Relaxed surfaces of Pt3W (P-3m1)

Miller indices refer to the conventional cell with roughly a = 2.8 Å, c = 36.0 Å. A slab's termination, or an adsorbate's site, needn't be the most stable one. Unless it was free, the lattice is the bulk crystal's, which may come from another functional.

A (0001) slab (12 Pt and 4 W atoms), relaxed in r2SCAN:
16
Lattice="2.8063 0 0 -1.4031 2.4303 0 0 0 48.5461" pbc="T T F"
Pt 0 1.62 7.367
Pt 0 0 9.723
W 1.403 0.81 11.861
Pt 0 0 14.02
Pt 0 1.62 16.375
Pt 1.403 0.81 18.735
W 0 0 20.884
Pt 1.403 0.81 23.067
Pt 0 1.62 25.479
W 0 0 27.662
Pt 0 1.62 29.811
Pt 1.403 0.81 32.171
Pt 0 0 34.526
W 0 1.62 36.685
Pt 0 0 38.823
Pt 1.403 0.81 41.179

A (0001) slab with H added as an adsorbate (1 H, 84 Pt and 28 W atoms), relaxed in r2SCAN with the first 56 atoms held:
113
Lattice="-1.4031 7.2909 0 -7.0157 2.4303 0 0 0 48.5461" pbc="T T F"
Pt -2.806 1.62 6.117
Pt -7.016 4.051 6.117
Pt -4.209 4.051 6.117
Pt -1.403 4.051 6.117
Pt -5.613 6.481 6.117
Pt -2.806 6.481 6.117
Pt -7.016 8.911 6.117
Pt 0 0 8.473
Pt -4.209 2.43 8.473
Pt -1.403 2.43 8.473
Pt -5.613 4.861 8.473
Pt -2.806 4.861 8.473
Pt -7.016 7.291 8.473
Pt -4.209 7.291 8.473
W -1.403 0.81 10.611
W -5.613 3.24 10.611
W -2.806 3.24 10.611
W -7.016 5.671 10.611
W -4.209 5.671 10.611
W -1.403 5.671 10.611
W -5.613 8.101 10.611
Pt 0 0 12.77
Pt -4.209 2.43 12.77
Pt -1.403 2.43 12.77
Pt -5.613 4.861 12.77
Pt -2.806 4.861 12.77
Pt -7.016 7.291 12.77
Pt -4.209 7.291 12.77
Pt -2.806 1.62 15.125
Pt -7.016 4.051 15.125
Pt -4.209 4.051 15.125
Pt -1.403 4.051 15.125
Pt -5.613 6.481 15.125
Pt -2.806 6.481 15.125
Pt -7.016 8.911 15.125
Pt -1.403 0.81 17.485
Pt -5.613 3.24 17.485
Pt -2.806 3.24 17.485
Pt -7.016 5.671 17.485
Pt -4.209 5.671 17.485
Pt -1.403 5.671 17.485
Pt -5.613 8.101 17.485
W 0 0 19.634
W -4.209 2.43 19.634
W -1.403 2.43 19.634
W -5.613 4.861 19.634
W -2.806 4.861 19.634
W -7.016 7.291 19.634
W -4.209 7.291 19.634
Pt -1.403 0.81 21.817
Pt -5.613 3.24 21.817
Pt -2.806 3.24 21.817
Pt -7.016 5.671 21.817
Pt -4.209 5.671 21.817
Pt -1.403 5.671 21.817
Pt -5.613 8.101 21.817
Pt -2.806 1.62 24.229
Pt -7.016 4.051 24.229
Pt -4.209 4.051 24.229
Pt -1.403 4.051 24.229
Pt -5.613 6.481 24.229
Pt -2.806 6.481 24.229
Pt -7.016 8.911 24.229
W 0 0 26.404
W -4.209 2.43 26.403
W -1.403 2.43 26.403
W -5.613 4.861 26.404
W -2.806 4.861 26.404
W -7.016 7.291 26.404
W -4.209 7.291 26.403
Pt -2.806 1.62 28.552
Pt -7.016 4.051 28.553
Pt -4.209 4.05 28.553
Pt -1.403 4.05 28.553
Pt -5.612 6.481 28.553
Pt -2.807 6.481 28.553
Pt -7.016 8.912 28.553
Pt -1.403 0.81 30.917
Pt -5.612 3.24 30.918
Pt -2.807 3.241 30.917
Pt -7.016 5.671 30.918
Pt -4.21 5.671 30.918
Pt -1.403 5.671 30.918
Pt -5.613 8.101 30.917
Pt 0 0 33.277
Pt -4.209 2.43 33.275
Pt -1.404 2.43 33.275
Pt -5.613 4.861 33.278
Pt -2.807 4.861 33.277
Pt -7.016 7.291 33.277
Pt -4.21 7.292 33.275
W -2.806 1.62 35.438
W -4.209 4.048 35.434
W -1.404 4.049 35.433
W -7.019 4.051 35.434
W -5.61 6.483 35.434
W -2.807 6.482 35.433
W -7.014 8.911 35.433
Pt -0.001 0 37.566
Pt -4.214 2.431 37.577
Pt -1.4 2.433 37.577
Pt -5.613 4.861 37.563
Pt -2.806 4.86 37.566
Pt -7.016 7.291 37.566
Pt -4.208 7.287 37.577
Pt -1.355 0.781 39.949
Pt -5.636 3.256 39.917
Pt -2.805 3.296 39.949
Pt -4.211 5.643 39.917
Pt -6.991 5.683 39.917
Pt -1.403 5.671 39.917
Pt -5.662 8.074 39.949
H -2.806 1.62 40.69

A (0001) slab with H added as an adsorbate (1 H, 84 Pt and 28 W atoms), relaxed in r2SCAN with the first 56 atoms held:
113
Lattice="-1.4031 7.2909 0 -7.0157 2.4303 0 0 0 48.5461" pbc="T T F"
Pt -2.806 1.62 6.117
Pt -7.016 4.051 6.117
Pt -4.209 4.051 6.117
Pt -1.403 4.051 6.117
Pt -5.613 6.481 6.117
Pt -2.806 6.481 6.117
Pt -7.016 8.911 6.117
Pt 0 0 8.473
Pt -4.209 2.43 8.473
Pt -1.403 2.43 8.473
Pt -5.613 4.861 8.473
Pt -2.806 4.861 8.473
Pt -7.016 7.291 8.473
Pt -4.209 7.291 8.473
W -1.403 0.81 10.611
W -5.613 3.24 10.611
W -2.806 3.24 10.611
W -7.016 5.671 10.611
W -4.209 5.671 10.611
W -1.403 5.671 10.611
W -5.613 8.101 10.611
Pt 0 0 12.77
Pt -4.209 2.43 12.77
Pt -1.403 2.43 12.77
Pt -5.613 4.861 12.77
Pt -2.806 4.861 12.77
Pt -7.016 7.291 12.77
Pt -4.209 7.291 12.77
Pt -2.806 1.62 15.125
Pt -7.016 4.051 15.125
Pt -4.209 4.051 15.125
Pt -1.403 4.051 15.125
Pt -5.613 6.481 15.125
Pt -2.806 6.481 15.125
Pt -7.016 8.911 15.125
Pt -1.403 0.81 17.485
Pt -5.613 3.24 17.485
Pt -2.806 3.24 17.485
Pt -7.016 5.671 17.485
Pt -4.209 5.671 17.485
Pt -1.403 5.671 17.485
Pt -5.613 8.101 17.485
W 0 0 19.634
W -4.209 2.43 19.634
W -1.403 2.43 19.634
W -5.613 4.861 19.634
W -2.806 4.861 19.634
W -7.016 7.291 19.634
W -4.209 7.291 19.634
Pt -1.403 0.81 21.817
Pt -5.613 3.24 21.817
Pt -2.806 3.24 21.817
Pt -7.016 5.671 21.817
Pt -4.209 5.671 21.817
Pt -1.403 5.671 21.817
Pt -5.613 8.101 21.817
Pt -2.806 1.62 24.23
Pt -7.016 4.051 24.23
Pt -4.209 4.05 24.23
Pt -1.403 4.051 24.23
Pt -5.613 6.481 24.229
Pt -2.806 6.481 24.23
Pt -7.016 8.911 24.23
W 0 0 26.404
W -4.209 2.43 26.404
W -1.403 2.43 26.404
W -5.612 4.861 26.404
W -2.806 4.861 26.404
W -7.016 7.291 26.404
W -4.209 7.291 26.404
Pt -2.807 1.62 28.553
Pt -7.015 4.05 28.553
Pt -4.209 4.051 28.553
Pt -1.403 4.05 28.553
Pt -5.613 6.481 28.553
Pt -2.806 6.481 28.553
Pt -7.016 8.911 28.553
Pt -1.403 0.81 30.918
Pt -5.613 3.24 30.918
Pt -2.806 3.24 30.919
Pt -7.016 5.671 30.919
Pt -4.21 5.671 30.919
Pt -1.403 5.671 30.918
Pt -5.612 8.101 30.919
Pt 0 0 33.275
Pt -4.21 2.43 33.277
Pt -1.403 2.43 33.277
Pt -5.613 4.86 33.277
Pt -2.806 4.861 33.277
Pt -7.016 7.292 33.277
Pt -4.208 7.291 33.277
W -2.806 1.62 35.433
W -7.017 4.049 35.437
W -4.209 4.05 35.433
W -1.403 4.051 35.433
W -5.613 6.481 35.432
W -2.804 6.481 35.437
W -7.017 8.913 35.437
Pt 0 0 37.582
Pt -4.208 2.427 37.57
Pt -1.401 2.433 37.57
Pt -5.616 4.863 37.566
Pt -2.81 4.861 37.57
Pt -7.012 7.292 37.566
Pt -4.21 7.287 37.566
Pt -2.806 3.24 39.92
Pt -7.017 5.696 39.916
Pt -4.231 5.657 39.916
Pt -5.59 8.089 39.916
Pt -1.446 0.833 39.951
Pt -5.572 3.266 39.951
Pt -1.401 5.623 39.951
H 0 0 40.717

A (0001) slab with H added as an adsorbate (1 H, 84 Pt and 28 W atoms), relaxed in r2SCAN with the first 56 atoms held:
113
Lattice="-1.4031 7.2909 0 -7.0157 2.4303 0 0 0 48.5461" pbc="T T F"
Pt -2.806 1.62 6.117
Pt -7.016 4.051 6.117
Pt -4.209 4.051 6.117
Pt -1.403 4.051 6.117
Pt -5.613 6.481 6.117
Pt -2.806 6.481 6.117
Pt -7.016 8.911 6.117
Pt 0 0 8.473
Pt -4.209 2.43 8.473
Pt -1.403 2.43 8.473
Pt -5.613 4.861 8.473
Pt -2.806 4.861 8.473
Pt -7.016 7.291 8.473
Pt -4.209 7.291 8.473
W -1.403 0.81 10.611
W -5.613 3.24 10.611
W -2.806 3.24 10.611
W -7.016 5.671 10.611
W -4.209 5.671 10.611
W -1.403 5.671 10.611
W -5.613 8.101 10.611
Pt 0 0 12.77
Pt -4.209 2.43 12.77
Pt -1.403 2.43 12.77
Pt -5.613 4.861 12.77
Pt -2.806 4.861 12.77
Pt -7.016 7.291 12.77
Pt -4.209 7.291 12.77
Pt -2.806 1.62 15.125
Pt -7.016 4.051 15.125
Pt -4.209 4.051 15.125
Pt -1.403 4.051 15.125
Pt -5.613 6.481 15.125
Pt -2.806 6.481 15.125
Pt -7.016 8.911 15.125
Pt -1.403 0.81 17.485
Pt -5.613 3.24 17.485
Pt -2.806 3.24 17.485
Pt -7.016 5.671 17.485
Pt -4.209 5.671 17.485
Pt -1.403 5.671 17.485
Pt -5.613 8.101 17.485
W 0 0 19.634
W -4.209 2.43 19.634
W -1.403 2.43 19.634
W -5.613 4.861 19.634
W -2.806 4.861 19.634
W -7.016 7.291 19.634
W -4.209 7.291 19.634
Pt -1.403 0.81 21.817
Pt -5.613 3.24 21.817
Pt -2.806 3.24 21.817
Pt -7.016 5.671 21.817
Pt -4.209 5.671 21.817
Pt -1.403 5.671 21.817
Pt -5.613 8.101 21.817
Pt -2.806 1.62 24.227
Pt -7.016 4.05 24.227
Pt -4.21 4.05 24.227
Pt -1.403 4.051 24.228
Pt -5.613 6.481 24.227
Pt -2.807 6.48 24.227
Pt -7.016 8.911 24.227
W 0 0 26.402
W -4.209 2.43 26.402
W -1.403 2.43 26.404
W -5.613 4.861 26.402
W -2.807 4.861 26.404
W -7.016 7.291 26.404
W -4.209 7.291 26.403
Pt -2.808 1.62 28.552
Pt -7.016 4.052 28.551
Pt -4.208 4.05 28.551
Pt -1.403 4.051 28.552
Pt -5.612 6.48 28.552
Pt -2.806 6.482 28.552
Pt -7.016 8.91 28.551
Pt -1.402 0.81 30.916
Pt -5.613 3.24 30.914
Pt -2.806 3.241 30.917
Pt -7.016 5.671 30.917
Pt -4.21 5.67 30.916
Pt -1.403 5.671 30.917
Pt -5.613 8.102 30.916
Pt 0 -0.001 33.275
Pt -4.209 2.431 33.275
Pt -1.399 2.43 33.276
Pt -5.613 4.861 33.275
Pt -2.809 4.858 33.276
Pt -7.017 7.295 33.276
Pt -4.209 7.291 33.271
W -2.805 1.621 35.423
W -7.01 4.046 35.445
W -4.216 4.048 35.445
W -1.403 4.051 35.431
W -5.614 6.482 35.423
W -2.807 6.479 35.423
W -7.015 8.918 35.445
Pt -4.2 2.426 37.593
Pt -1.414 2.429 37.566
Pt -5.614 4.87 37.593
Pt -2.802 4.871 37.566
Pt -7.009 7.282 37.566
Pt -4.209 7.291 37.557
Pt -1.411 7.285 37.593
Pt -1.416 0.805 39.912
Pt -2.795 3.247 39.913
Pt -7.027 5.677 39.913
Pt -4.208 5.684 39.912
Pt -1.403 5.657 39.913
Pt -5.602 8.093 39.912
Pt -5.613 3.24 39.993
H -5.613 3.24 41.529

A (0001) slab with OH added as an adsorbate (1 H, 1 O, 84 Pt and 28 W atoms), relaxed in r2SCAN with the first 56 atoms held:
114
Lattice="-1.4031 7.2909 0 -7.0157 2.4303 0 0 0 48.5461" pbc="T T F"
Pt -2.806 1.62 6.117
Pt -7.016 4.051 6.117
Pt -4.209 4.051 6.117
Pt -1.403 4.051 6.117
Pt -5.613 6.481 6.117
Pt -2.806 6.481 6.117
Pt -7.016 8.911 6.117
Pt 0 0 8.473
Pt -4.209 2.43 8.473
Pt -1.403 2.43 8.473
Pt -5.613 4.861 8.473
Pt -2.806 4.861 8.473
Pt -7.016 7.291 8.473
Pt -4.209 7.291 8.473
W -1.403 0.81 10.611
W -5.613 3.24 10.611
W -2.806 3.24 10.611
W -7.016 5.671 10.611
W -4.209 5.671 10.611
W -1.403 5.671 10.611
W -5.613 8.101 10.611
Pt 0 0 12.77
Pt -4.209 2.43 12.77
Pt -1.403 2.43 12.77
Pt -5.613 4.861 12.77
Pt -2.806 4.861 12.77
Pt -7.016 7.291 12.77
Pt -4.209 7.291 12.77
Pt -2.806 1.62 15.125
Pt -7.016 4.051 15.125
Pt -4.209 4.051 15.125
Pt -1.403 4.051 15.125
Pt -5.613 6.481 15.125
Pt -2.806 6.481 15.125
Pt -7.016 8.911 15.125
Pt -1.403 0.81 17.485
Pt -5.613 3.24 17.485
Pt -2.806 3.24 17.485
Pt -7.016 5.671 17.485
Pt -4.209 5.671 17.485
Pt -1.403 5.671 17.485
Pt -5.613 8.101 17.485
W 0 0 19.634
W -4.209 2.43 19.634
W -1.403 2.43 19.634
W -5.613 4.861 19.634
W -2.806 4.861 19.634
W -7.016 7.291 19.634
W -4.209 7.291 19.634
Pt -1.403 0.81 21.817
Pt -5.613 3.24 21.817
Pt -2.806 3.24 21.817
Pt -7.016 5.671 21.817
Pt -4.209 5.671 21.817
Pt -1.403 5.671 21.817
Pt -5.613 8.101 21.817
Pt -2.805 1.629 24.228
Pt -7.015 4.059 24.228
Pt -4.209 4.06 24.228
Pt -1.403 4.06 24.228
Pt -5.612 6.49 24.228
Pt -2.806 6.49 24.228
Pt -7.015 8.92 24.228
W -7.015 2.44 26.403
W -4.209 2.44 26.404
W -1.402 2.44 26.404
W -5.612 4.871 26.403
W -2.806 4.871 26.405
W -7.015 7.301 26.404
W -4.209 7.301 26.403
Pt -2.806 1.632 28.553
Pt -7.014 4.061 28.552
Pt -4.208 4.062 28.553
Pt -1.402 4.06 28.553
Pt -5.611 6.492 28.553
Pt -2.806 6.492 28.552
Pt -7.016 8.92 28.553
Pt -1.4 0.827 30.916
Pt -5.611 3.257 30.917
Pt -2.805 3.257 30.918
Pt -7.015 5.688 30.917
Pt -4.208 5.687 30.917
Pt -1.402 5.688 30.919
Pt -5.611 8.118 30.918
Pt -7.012 2.45 33.279
Pt -4.207 2.452 33.28
Pt -1.4 2.452 33.275
Pt -5.612 4.885 33.274
Pt -2.808 4.884 33.279
Pt -7.015 7.313 33.277
Pt -4.202 7.315 33.275
W -2.803 1.64 35.434
W -7.013 4.077 35.44
W -4.215 4.073 35.439
W -1.404 4.067 35.427
W -5.602 6.508 35.421
W -2.803 6.511 35.44
W -7.011 8.937 35.438
Pt -7 7.311 37.548
Pt -7.013 2.452 37.584
Pt -4.265 2.483 37.599
Pt -1.409 2.464 37.571
Pt -5.608 4.909 37.571
Pt -2.803 4.878 37.56
Pt -4.155 7.351 37.596
Pt -2.816 3.16 39.912
Pt -1.397 5.536 39.891
Pt -4.221 5.562 39.924
Pt -7.029 5.662 39.875
Pt -5.59 7.99 39.916
Pt -1.45 0.666 39.995
Pt -5.557 3.108 39.994
O -7.01 3.196 41.568
H -7.016 4.107 41.901

A (0001) slab with OH added as an adsorbate (1 H, 1 O, 84 Pt and 28 W atoms), relaxed in r2SCAN with the first 56 atoms held:
114
Lattice="-1.4031 7.2909 0 -7.0157 2.4303 0 0 0 48.5461" pbc="T T F"
Pt -2.806 1.62 6.117
Pt -7.016 4.051 6.117
Pt -4.209 4.051 6.117
Pt -1.403 4.051 6.117
Pt -5.613 6.481 6.117
Pt -2.806 6.481 6.117
Pt -7.016 8.911 6.117
Pt 0 0 8.473
Pt -4.209 2.43 8.473
Pt -1.403 2.43 8.473
Pt -5.613 4.861 8.473
Pt -2.806 4.861 8.473
Pt -7.016 7.291 8.473
Pt -4.209 7.291 8.473
W -1.403 0.81 10.611
W -5.613 3.24 10.611
W -2.806 3.24 10.611
W -7.016 5.671 10.611
W -4.209 5.671 10.611
W -1.403 5.671 10.611
W -5.613 8.101 10.611
Pt 0 0 12.77
Pt -4.209 2.43 12.77
Pt -1.403 2.43 12.77
Pt -5.613 4.861 12.77
Pt -2.806 4.861 12.77
Pt -7.016 7.291 12.77
Pt -4.209 7.291 12.77
Pt -2.806 1.62 15.125
Pt -7.016 4.051 15.125
Pt -4.209 4.051 15.125
Pt -1.403 4.051 15.125
Pt -5.613 6.481 15.125
Pt -2.806 6.481 15.125
Pt -7.016 8.911 15.125
Pt -1.403 0.81 17.485
Pt -5.613 3.24 17.485
Pt -2.806 3.24 17.485
Pt -7.016 5.671 17.485
Pt -4.209 5.671 17.485
Pt -1.403 5.671 17.485
Pt -5.613 8.101 17.485
W 0 0 19.634
W -4.209 2.43 19.634
W -1.403 2.43 19.634
W -5.613 4.861 19.634
W -2.806 4.861 19.634
W -7.016 7.291 19.634
W -4.209 7.291 19.634
Pt -1.403 0.81 21.817
Pt -5.613 3.24 21.817
Pt -2.806 3.24 21.817
Pt -7.016 5.671 21.817
Pt -4.209 5.671 21.817
Pt -1.403 5.671 21.817
Pt -5.613 8.101 21.817
Pt -2.805 1.619 24.227
Pt -7.016 4.049 24.228
Pt -4.21 4.049 24.228
Pt -1.403 4.049 24.229
Pt -5.613 6.481 24.228
Pt -2.807 6.479 24.227
Pt -7.016 8.91 24.228
W -4.209 2.429 26.402
W -1.403 2.429 26.404
W -5.613 4.859 26.402
W -2.807 4.859 26.404
W -7.016 7.29 26.404
W -4.21 7.29 26.403
W -1.403 7.289 26.402
Pt -2.808 1.618 28.553
Pt -4.208 4.049 28.552
Pt -1.403 4.049 28.554
Pt -7.016 4.051 28.552
Pt -5.611 6.478 28.553
Pt -2.806 6.481 28.553
Pt -7.017 8.908 28.552
Pt -1.401 0.806 30.916
Pt -5.612 3.236 30.916
Pt -2.807 3.236 30.918
Pt -7.016 5.667 30.918
Pt -4.21 5.666 30.916
Pt -1.403 5.667 30.919
Pt -5.613 8.099 30.917
Pt -4.208 2.426 33.279
Pt -1.398 2.424 33.277
Pt -5.614 4.857 33.279
Pt -2.81 4.851 33.277
Pt -7.017 7.292 33.278
Pt -4.209 7.286 33.269
Pt -1.403 7.285 33.279
W -2.803 1.613 35.42
W -1.404 4.045 35.43
W -5.613 6.479 35.42
W -2.808 6.473 35.421
W -7.009 4.041 35.451
W -4.217 4.042 35.452
W -7.014 8.916 35.452
Pt -4.207 7.287 37.55
Pt -4.216 2.434 37.606
Pt -1.42 2.421 37.563
Pt -5.618 4.858 37.598
Pt -2.802 4.866 37.563
Pt -7.007 7.277 37.562
Pt -8.411 9.717 37.604
Pt -1.43 0.779 39.907
Pt -2.779 3.228 39.91
Pt -1.401 5.623 39.906
Pt -7.035 5.66 39.909
Pt -4.198 5.672 39.905
Pt -5.593 8.057 39.905
Pt -5.609 3.213 39.975
O -5.603 3.18 41.941
H -5.57 4.1 42.235

A (0001) slab with OH added as an adsorbate (1 H, 1 O, 84 Pt and 28 W atoms), relaxed in r2SCAN with the first 56 atoms held:
114
Lattice="-1.4031 7.2909 0 -7.0157 2.4303 0 0 0 48.5461" pbc="T T F"
Pt -2.806 1.62 6.117
Pt -7.016 4.051 6.117
Pt -4.209 4.051 6.117
Pt -1.403 4.051 6.117
Pt -5.613 6.481 6.117
Pt -2.806 6.481 6.117
Pt -7.016 8.911 6.117
Pt 0 0 8.473
Pt -4.209 2.43 8.473
Pt -1.403 2.43 8.473
Pt -5.613 4.861 8.473
Pt -2.806 4.861 8.473
Pt -7.016 7.291 8.473
Pt -4.209 7.291 8.473
W -1.403 0.81 10.611
W -5.613 3.24 10.611
W -2.806 3.24 10.611
W -7.016 5.671 10.611
W -4.209 5.671 10.611
W -1.403 5.671 10.611
W -5.613 8.101 10.611
Pt 0 0 12.77
Pt -4.209 2.43 12.77
Pt -1.403 2.43 12.77
Pt -5.613 4.861 12.77
Pt -2.806 4.861 12.77
Pt -7.016 7.291 12.77
Pt -4.209 7.291 12.77
Pt -2.806 1.62 15.125
Pt -7.016 4.051 15.125
Pt -4.209 4.051 15.125
Pt -1.403 4.051 15.125
Pt -5.613 6.481 15.125
Pt -2.806 6.481 15.125
Pt -7.016 8.911 15.125
Pt -1.403 0.81 17.485
Pt -5.613 3.24 17.485
Pt -2.806 3.24 17.485
Pt -7.016 5.671 17.485
Pt -4.209 5.671 17.485
Pt -1.403 5.671 17.485
Pt -5.613 8.101 17.485
W 0 0 19.634
W -4.209 2.43 19.634
W -1.403 2.43 19.634
W -5.613 4.861 19.634
W -2.806 4.861 19.634
W -7.016 7.291 19.634
W -4.209 7.291 19.634
Pt -1.403 0.81 21.817
Pt -5.613 3.24 21.817
Pt -2.806 3.24 21.817
Pt -7.016 5.671 21.817
Pt -4.209 5.671 21.817
Pt -1.403 5.671 21.817
Pt -5.613 8.101 21.817
Pt -2.806 1.62 24.228
Pt -7.016 4.05 24.228
Pt -4.209 4.051 24.228
Pt -1.403 4.051 24.228
Pt -5.613 6.481 24.228
Pt -2.806 6.481 24.228
Pt -7.016 8.911 24.228
W 0 0 26.404
W -4.21 2.43 26.403
W -1.403 2.431 26.403
W -5.613 4.861 26.405
W -2.806 4.861 26.404
W -7.016 7.291 26.404
W -4.209 7.291 26.403
Pt -2.806 1.62 28.553
Pt -7.016 4.051 28.554
Pt -4.209 4.05 28.554
Pt -1.402 4.051 28.554
Pt -5.612 6.481 28.554
Pt -2.807 6.48 28.554
Pt -7.016 8.912 28.554
Pt -1.403 0.811 30.917
Pt -5.612 3.24 30.919
Pt -2.807 3.24 30.917
Pt -7.016 5.67 30.919
Pt -4.21 5.671 30.919
Pt -1.403 5.671 30.918
Pt -5.612 8.101 30.917
Pt -0.001 0.002 33.278
Pt -4.211 2.429 33.276
Pt -1.404 2.432 33.276
Pt -5.613 4.861 33.28
Pt -2.807 4.859 33.278
Pt -7.014 7.291 33.278
Pt -4.207 7.291 33.276
W -2.806 1.62 35.443
W -4.208 4.042 35.435
W -7.023 4.053 35.435
W -1.405 4.051 35.432
W -5.606 6.486 35.435
W -2.805 6.482 35.432
W -7.015 8.91 35.432
Pt -0.027 0.016 37.57
Pt -4.217 2.428 37.589
Pt -1.401 2.438 37.589
Pt -2.806 4.83 37.57
Pt -5.613 4.861 37.559
Pt -6.989 7.306 37.57
Pt -4.203 7.285 37.589
Pt -5.54 3.232 39.908
Pt -7.059 5.612 39.908
Pt -4.238 5.738 39.908
Pt -1.403 5.671 39.905
Pt -1.18 0.714 39.995
Pt -2.835 3.481 39.995
Pt -5.807 7.956 39.995
O -2.806 1.62 41.091
H -2.806 1.62 42.055
